Relaxed structures: F-43m CuI(110) on Pmc21 AlInN2(100) [wurtzite (11-20)]

4 cells of CuI(110) on 3 of AlInN2(100), with [001] along [010]; the film is strained by −3.7% and −4.9% in the plane and +4.4% along its normal. The learned potential PET-MAD placed the film on the substrate, for up to three pairs of terminations. DFT then relaxed up to 6 Å on each side of the interface, with the rest of the substrate held and the rest of the film rigid, and the same atoms of each slab alone.

The interface (36 Al, 36 Cu, 36 I, 36 In and 72 N atoms), relaxed in r2SCAN+rVV10:
216
Lattice="0 5.7621 0 -16.1045 0 0 0 0 51.2" pbc="T T F"
In -13.349 0.914 6.733
In -7.981 0.914 6.733
In -2.613 0.914 6.733
N -11.294 1.071 6.691
N -5.926 1.071 6.691
N -0.557 1.071 6.691
N -13.979 4.695 6.693
N -8.611 4.695 6.693
N -3.243 4.695 6.693
In -16.035 4.851 6.73
In -10.666 4.851 6.73
In -5.298 4.851 6.73
N -14.235 2.113 8.236
N -8.867 2.113 8.236
N -3.499 2.113 8.236
N -11.55 3.653 8.236
N -6.182 3.653 8.236
N -0.814 3.653 8.236
Al -10.748 1.951 8.252
Al -5.379 1.951 8.252
Al -0.011 1.951 8.252
Al -13.431 3.813 8.252
Al -8.063 3.813 8.252
Al -2.695 3.813 8.252
In -13.43 1.01 9.915
In -8.062 1.01 9.915
In -2.693 1.01 9.915
N -11.246 1.095 9.919
N -5.878 1.095 9.919
N -0.51 1.095 9.919
N -13.929 4.669 9.92
N -8.561 4.669 9.92
N -3.193 4.669 9.92
In -10.745 4.753 9.916
In -5.377 4.753 9.916
In -0.009 4.753 9.916
Al -16.093 1.957 11.551
Al -10.725 1.957 11.551
Al -5.357 1.957 11.551
N -14.217 2.109 11.551
N -8.849 2.109 11.551
N -3.481 2.109 11.551
N -11.533 3.653 11.551
N -6.164 3.653 11.551
N -0.796 3.653 11.551
Al -13.409 3.805 11.551
Al -8.041 3.805 11.551
Al -2.673 3.805 11.551
In -13.416 1.014 13.195
In -8.048 1.014 13.195
In -2.68 1.014 13.195
N -11.235 1.093 13.195
N -5.867 1.093 13.195
N -0.499 1.093 13.195
In -16.101 4.748 13.195
N -13.919 4.669 13.195
In -10.732 4.748 13.195
N -8.551 4.669 13.195
In -5.364 4.748 13.195
N -3.183 4.669 13.195
Al -16.093 1.957 14.839
Al -10.725 1.957 14.839
Al -5.357 1.957 14.839
N -14.217 2.109 14.839
N -8.849 2.109 14.839
N -3.481 2.109 14.839
N -11.533 3.653 14.839
N -6.164 3.653 14.839
N -0.796 3.653 14.839
Al -13.409 3.805 14.839
Al -8.041 3.805 14.839
Al -2.673 3.805 14.839
In -13.416 1.014 16.483
In -8.048 1.014 16.483
In -2.68 1.014 16.483
N -11.235 1.093 16.483
N -5.867 1.093 16.483
N -0.499 1.093 16.483
In -16.101 4.748 16.483
N -13.919 4.669 16.483
In -10.732 4.748 16.483
N -8.551 4.669 16.483
In -5.364 4.748 16.483
N -3.183 4.669 16.483
Al -16.093 1.957 18.127
Al -10.725 1.957 18.127
Al -5.357 1.957 18.127
N -14.217 2.109 18.127
N -8.849 2.109 18.127
N -3.481 2.109 18.127
N -11.533 3.653 18.127
N -6.164 3.653 18.127
N -0.796 3.653 18.127
Al -13.409 3.805 18.127
Al -8.041 3.805 18.127
Al -2.673 3.805 18.127
In -13.416 1.014 19.771
In -8.048 1.014 19.771
In -2.68 1.014 19.771
N -11.235 1.093 19.771
N -5.867 1.093 19.771
N -0.499 1.093 19.771
In -16.101 4.748 19.771
N -13.919 4.669 19.771
In -10.732 4.748 19.771
N -8.551 4.669 19.771
In -5.364 4.748 19.771
N -3.183 4.669 19.771
Al -16.083 1.951 21.39
Al -10.723 1.966 21.389
Al -5.349 1.961 21.392
N -14.201 2.107 21.415
N -8.841 2.111 21.44
N -3.47 2.091 21.427
N -6.162 3.664 21.438
N -0.779 3.654 21.435
Al -13.406 3.81 21.395
Al -8.039 3.812 21.389
Al -2.663 3.791 21.388
N -11.513 3.675 21.457
N -0.524 1.033 23.004
N -11.246 1.073 23.006
N -5.929 1.067 22.993
N -13.932 4.728 22.996
N -8.572 4.725 23.027
N -3.199 4.693 22.991
In -13.439 1.042 23.133
In -8.081 1.038 23.138
In -0.012 4.728 23.139
In -5.35 4.76 23.099
In -2.698 1.011 23.151
In -10.76 4.754 23.162
Al -16.035 2.031 24.454
Al -5.372 2.005 24.509
Al -10.739 2.05 24.496
Al -2.727 3.666 24.491
Al -13.448 3.752 24.511
Al -7.947 3.751 24.468
N -3.613 2.129 24.676
N -14.285 2.2 24.654
N -8.943 2.272 24.699
N -0.927 3.522 24.66
N -11.648 3.609 24.754
N -6.167 3.638 24.759
Cu -4.936 4.284 26.171
I -6.769 0.464 26.562
Cu -0.724 3.788 26.568
I -14.851 5.502 26.582
I -10.965 0.344 26.702
Cu -8.891 2.206 26.677
Cu -11.486 3.469 26.696
I -2.791 5.569 26.77
Cu -10.612 1.945 28.645
Cu -14.711 1.244 28.653
Cu -7.051 1.77 28.734
I -4.825 3.081 28.727
Cu -2.939 1.39 28.83
I -0.742 2.732 28.831
I -12.925 3.113 28.81
I -8.754 3.655 28.802
I -6.748 0.348 30.921
I -10.834 0.418 30.879
Cu -0.735 4.29 30.862
Cu -4.83 4.368 30.926
I -14.845 0.145 31.01
I -2.759 0.111 31.047
Cu -12.732 4.457 30.997
Cu -8.82 4.71 31.271
Cu -14.841 1.538 33.183
Cu -10.814 1.538 33.183
Cu -6.788 1.538 33.183
Cu -2.762 1.538 33.183
I -12.827 3.107 33.183
I -8.801 3.107 33.183
I -4.775 3.107 33.183
I -0.749 3.107 33.183
I -14.841 0.226 35.392
I -10.814 0.226 35.392
I -6.788 0.226 35.392
I -2.762 0.226 35.392
Cu -12.827 4.419 35.392
Cu -8.801 4.419 35.392
Cu -4.775 4.419 35.392
Cu -0.749 4.419 35.392
Cu -14.841 1.538 37.601
Cu -10.814 1.538 37.601
Cu -6.788 1.538 37.601
Cu -2.762 1.538 37.601
I -12.827 3.107 37.601
I -8.801 3.107 37.601
I -4.775 3.107 37.601
I -0.749 3.107 37.601
I -14.84 0.209 39.799
I -10.813 0.209 39.799
I -6.787 0.209 39.799
I -2.761 0.209 39.799
Cu -12.825 4.374 39.836
Cu -8.799 4.374 39.836
Cu -4.773 4.374 39.836
Cu -0.747 4.374 39.836
I -12.826 3.017 41.974
I -8.8 3.017 41.974
I -4.774 3.017 41.974
I -0.747 3.017 41.974
Cu -14.839 1.245 42.177
Cu -10.813 1.245 42.177
Cu -6.786 1.245 42.177
Cu -2.76 1.245 42.177
Cu -12.83 5.28 43.164
Cu -8.804 5.28 43.164
Cu -4.778 5.28 43.164
Cu -0.751 5.28 43.164
I -14.843 0.271 44.514
I -10.817 0.271 44.514
I -6.791 0.271 44.514
I -2.765 0.271 44.514

The strained slab of F-43m CuI(110) alone (36 Cu and 36 I atoms), relaxed in r2SCAN+rVV10:
72
Lattice="0 5.7621 0 -16.1045 0 0 0 0 32" pbc="T T F"
I -14.841 0.29 6.885
I -10.815 0.29 6.885
I -6.789 0.29 6.885
I -2.763 0.29 6.885
Cu -12.829 5.318 8.247
Cu -8.802 5.317 8.247
Cu -4.776 5.318 8.247
Cu -0.75 5.318 8.247
Cu -14.833 1.284 9.219
Cu -10.807 1.284 9.219
Cu -6.781 1.284 9.219
Cu -2.755 1.284 9.219
I -12.822 3.044 9.407
I -8.796 3.044 9.407
I -4.77 3.044 9.407
I -0.744 3.044 9.407
I -14.836 0.231 11.582
I -10.81 0.231 11.582
I -6.784 0.231 11.582
I -2.758 0.231 11.582
Cu -12.823 4.394 11.56
Cu -8.796 4.394 11.56
Cu -4.77 4.394 11.56
Cu -0.744 4.394 11.56
Cu -14.837 1.555 13.791
Cu -10.811 1.555 13.791
Cu -6.785 1.555 13.791
Cu -2.758 1.555 13.791
I -12.824 3.124 13.791
I -8.797 3.124 13.791
I -4.771 3.124 13.791
I -0.745 3.124 13.791
I -14.837 0.243 16
I -10.81 0.243 16
I -6.784 0.243 16
I -2.758 0.243 16
Cu -12.824 4.436 16.001
Cu -8.798 4.436 16.001
Cu -4.771 4.436 16.001
Cu -0.745 4.436 16.001
Cu -14.837 1.555 18.21
Cu -10.811 1.555 18.21
Cu -6.785 1.555 18.21
Cu -2.758 1.555 18.21
I -12.824 3.124 18.209
I -8.797 3.124 18.209
I -4.771 3.124 18.209
I -0.745 3.124 18.209
I -14.836 0.225 20.407
I -10.81 0.225 20.407
I -6.784 0.225 20.407
I -2.757 0.225 20.407
Cu -12.822 4.391 20.444
Cu -8.796 4.391 20.444
Cu -4.769 4.391 20.444
Cu -0.743 4.391 20.444
I -12.822 3.034 22.582
I -8.796 3.034 22.582
I -4.77 3.034 22.582
I -0.744 3.034 22.582
Cu -14.835 1.261 22.785
Cu -10.809 1.261 22.785
Cu -6.783 1.261 22.785
Cu -2.756 1.261 22.785
Cu -12.826 5.297 23.772
Cu -8.8 5.297 23.772
Cu -4.774 5.297 23.772
Cu -0.748 5.297 23.772
I -14.839 0.288 25.122
I -10.813 0.288 25.122
I -6.787 0.288 25.122
I -2.761 0.288 25.122

The interface (36 Al, 36 Cu, 36 I, 36 In and 72 N atoms), relaxed in r2SCAN+rVV10:
216
Lattice="0 5.7621 0 -16.1045 0 0 0 0 51.84" pbc="T T F"
N -14.281 2.096 6.625
N -8.913 2.096 6.625
N -3.545 2.096 6.625
N -11.597 3.668 6.624
N -6.228 3.668 6.624
N -0.86 3.668 6.624
Al -16.03 2.176 6.939
Al -10.662 2.176 6.939
Al -5.294 2.176 6.939
Al -13.345 3.588 6.939
Al -7.977 3.588 6.939
Al -2.609 3.588 6.939
In -13.446 0.976 8.209
In -8.078 0.976 8.209
In -2.71 0.976 8.209
In -10.763 4.79 8.21
In -5.394 4.79 8.21
In -0.026 4.79 8.21
N -11.272 1.093 8.332
N -5.904 1.093 8.332
N -0.536 1.093 8.332
N -13.955 4.671 8.332
N -8.587 4.671 8.332
N -3.219 4.671 8.332
N -14.203 2.084 9.92
N -8.835 2.084 9.92
N -3.467 2.084 9.92
N -11.517 3.679 9.919
N -6.149 3.679 9.919
N -0.781 3.679 9.919
Al -16.089 1.969 9.968
Al -10.721 1.969 9.968
Al -5.353 1.969 9.968
Al -13.404 3.794 9.968
Al -8.036 3.794 9.968
Al -2.668 3.794 9.968
In -13.416 1.014 11.581
In -8.048 1.014 11.581
In -2.68 1.014 11.581
N -11.235 1.093 11.581
N -5.867 1.093 11.581
N -0.499 1.093 11.581
In -16.101 4.748 11.581
N -13.919 4.669 11.581
In -10.732 4.748 11.581
N -8.551 4.669 11.581
In -5.364 4.748 11.581
N -3.183 4.669 11.581
Al -16.093 1.957 13.225
Al -10.725 1.957 13.225
Al -5.357 1.957 13.225
N -14.217 2.109 13.225
N -8.849 2.109 13.225
N -3.481 2.109 13.225
N -11.533 3.653 13.225
N -6.164 3.653 13.225
N -0.796 3.653 13.225
Al -13.409 3.805 13.225
Al -8.041 3.805 13.225
Al -2.673 3.805 13.225
In -13.416 1.014 14.869
In -8.048 1.014 14.869
In -2.68 1.014 14.869
N -11.235 1.093 14.869
N -5.867 1.093 14.869
N -0.499 1.093 14.869
In -16.101 4.748 14.869
N -13.919 4.669 14.869
In -10.732 4.748 14.869
N -8.551 4.669 14.869
In -5.364 4.748 14.869
N -3.183 4.669 14.869
Al -16.093 1.957 16.513
Al -10.725 1.957 16.513
Al -5.357 1.957 16.513
N -14.217 2.109 16.513
N -8.849 2.109 16.513
N -3.481 2.109 16.513
N -11.533 3.653 16.513
N -6.164 3.653 16.513
N -0.796 3.653 16.513
Al -13.409 3.805 16.513
Al -8.041 3.805 16.513
Al -2.673 3.805 16.513
In -13.416 1.014 18.157
In -8.048 1.014 18.157
In -2.68 1.014 18.157
N -11.235 1.093 18.157
N -5.867 1.093 18.157
N -0.499 1.093 18.157
In -16.101 4.748 18.157
N -13.919 4.669 18.157
In -10.732 4.748 18.157
N -8.551 4.669 18.157
In -5.364 4.748 18.157
N -3.183 4.669 18.157
Al -16.093 1.957 19.801
Al -10.725 1.957 19.801
Al -5.357 1.957 19.801
N -14.217 2.109 19.801
N -8.849 2.109 19.801
N -3.481 2.109 19.801
N -11.533 3.653 19.801
N -6.164 3.653 19.801
N -0.796 3.653 19.801
Al -13.409 3.805 19.801
Al -8.041 3.805 19.801
Al -2.673 3.805 19.801
In -8.071 1.001 21.441
In -2.666 1.013 21.438
N -5.895 1.066 21.4
N -13.929 4.692 21.407
N -8.587 4.68 21.378
In -5.352 4.741 21.448
N -3.177 4.679 21.401
In -13.473 1.05 21.511
N -11.275 1.113 21.459
N -0.482 1.122 21.471
In -10.761 4.766 21.452
In -0.006 4.754 21.466
Al -5.394 1.933 23.014
N -3.529 2.135 23.041
Al -8.091 3.837 23.028
Al -10.724 1.989 23.08
N -8.859 2.134 23.072
N -6.221 3.616 23.07
N -11.56 3.678 23.143
Al -2.712 3.826 23.074
Al -13.437 3.907 23.1
Al -0.035 2.002 23.156
N -14.244 2.196 23.207
N -0.818 3.71 23.174
N -8.626 4.772 24.52
N -13.972 4.929 24.544
In -2.882 0.919 24.649
N -5.93 0.991 24.593
N -3.349 4.691 24.564
In -8.054 0.993 24.701
N -0.706 1.106 24.689
In -5.412 4.665 24.715
In -10.685 4.811 24.716
In -16.046 4.899 24.732
In -13.32 1.117 24.814
N -11.161 1.143 24.762
Cu -5.203 1.937 26.038
Cu -10.006 1.989 26.096
Cu -1.326 2.045 26.252
I -7.767 2.888 27.234
I -11.698 3.544 27.324
I -15.647 3.415 27.413
Cu -13.616 1.938 27.545
I -3.469 2.918 27.477
I -5.692 0.146 29.33
I -1.64 0.312 29.426
I -9.629 0.372 29.379
Cu -7.75 4.379 29.42
I -13.672 0.356 29.517
Cu -3.625 4.488 29.626
Cu -15.749 4.598 29.713
Cu -11.578 4.602 29.694
Cu -5.682 1.406 31.556
Cu -9.607 1.491 31.662
Cu -1.659 1.499 31.665
I -15.739 3.106 31.732
I -11.635 3.115 31.717
I -7.633 3.11 31.675
I -3.679 3.056 31.733
Cu -13.684 1.616 31.762
I -13.698 0.232 33.895
I -9.672 0.232 33.895
I -5.646 0.232 33.895
I -1.619 0.232 33.895
Cu -15.711 4.425 33.895
Cu -11.685 4.425 33.895
Cu -7.659 4.425 33.895
Cu -3.633 4.425 33.895
Cu -13.698 1.544 36.104
Cu -9.672 1.544 36.104
Cu -5.646 1.544 36.104
Cu -1.619 1.544 36.104
I -15.711 3.113 36.104
I -11.685 3.113 36.104
I -7.659 3.113 36.104
I -3.632 3.113 36.104
I -13.698 0.232 38.313
I -9.672 0.232 38.313
I -5.646 0.232 38.313
I -1.619 0.232 38.313
Cu -15.711 4.425 38.313
Cu -11.685 4.425 38.313
Cu -7.659 4.425 38.313
Cu -3.633 4.425 38.313
Cu -13.696 1.499 40.548
Cu -9.67 1.499 40.548
Cu -5.644 1.499 40.548
Cu -1.617 1.499 40.548
I -15.71 3.096 40.511
I -11.684 3.096 40.511
I -7.658 3.096 40.511
I -3.632 3.096 40.511
I -13.696 0.142 42.686
I -9.67 0.142 42.686
I -5.644 0.142 42.686
I -1.618 0.142 42.686
Cu -15.709 4.132 42.889
Cu -11.683 4.132 42.889
Cu -7.657 4.132 42.889
Cu -3.631 4.132 42.889
Cu -13.7 2.405 43.876
Cu -9.674 2.405 43.876
Cu -5.648 2.405 43.876
Cu -1.622 2.405 43.876
I -15.714 3.158 45.226
I -11.688 3.158 45.226
I -7.662 3.158 45.226
I -3.635 3.158 45.226
